Orthorhombic KRbCrH5 from first principles

KRbCrH5 was built from Rb2CrH5 (P4/mmm; itself a constructed crystal) by replacing 50% of the Rb by K in an ordered pattern.

How was it computed?
Structure relaxed by HSE06 in our DFT code. Also run on that structure: r2SCAN+SOC (VASP). Relaxed separately: r2SCAN (our DFT code).

Computing times, on virtual CPUs of a shared Intel Xeon server
Method | k-points | One run
HSE06 (our DFT code) | 4×4×7 | 2.7 min on 2 CPUs
r2SCAN (our DFT code) | 4×4×7 | 2.2 min on 1 CPU
r2SCAN+rVV10 (our DFT code) | 4×4×7 | 82 s on 1 CPU
r2SCAN+SOC (VASP) | 4×4×7 | not given
HISS (our DFT code) | 3×3×4 | 2.2 min on 1 CPU
PBEsol+DMFT (w2dynamics) | 10×6×6 | not given
One run is the wall time to compute the 8-atom cell from scratch, at fixed geometry with those k-points, plus any analysis of its bands, orbitals and charges, which differs between methods. Semilocal runs correct the energies, forces and stresses of HISS (our DFT code) for a coarse k-mesh, and a single run's time leaves them out. DMFT's k-points and times are for primitive cells, which can have fewer atoms, and one run covers its bands and all the iterations of its loop.

Bulk KRbCrH5 was computed with parallel spins. At its relaxed geometry under PBEsol, the lower of two antiparallel starts ends about 80 meV per magnetic atom lower, so the moment, gap and stability given are not the ground state's.

What does the calculation predict?
Band gap (eV): HSE06 gives 3.15, r2SCAN gives 1.95, r2SCAN+SOC gives 1.83
Formation energy (eV/atom): HSE06 gives −0.226, r2SCAN gives −0.244
Spin moment per atom (μB): HSE06 gives 0.38, r2SCAN gives 0.38, r2SCAN+SOC gives 0.37
Volume per atom (Å³): HSE06 gives 17.14, r2SCAN gives 17.01

LDA in the program GPAW disagrees on the band gap, giving 0.66 eV. Local-orbital PBEsol in the program SIESTA disagrees on the band gap, giving 0.85 eV. Dynamical mean-field theory (PBEsol+DMFT in w2dynamics; U = 4.5 eV and J = 0.7 eV on Cr d) describes the paramagnet at 600 K. Such results depend on U and J, and a gap is typically 0.6 eV off. The paramagnet is an insulator, whose states are 50% Cr d just below the gap and 72% just above. It has a gap of about 1.2 eV and unscreened d moments of up to 3.3 μB.

What is known of its stability?
At 0 K, HSE06 finds no imaginary vibration at the zone centre.

Where are the atoms?
The crystal is orthorhombic (Pmmm). Its primitive cell in extended XYZ format, in Å:
8
Lattice="6.3177 0 0 0 5.979 0 0 0 3.6302" pbc="T T T"
H 0 0 1.815
H 1.221 1.232 0
H 5.096 4.747 0
H 5.096 1.232 0
H 1.221 4.747 0
Cr 0 0 0
K 0 2.99 1.815
Rb 3.159 0 1.815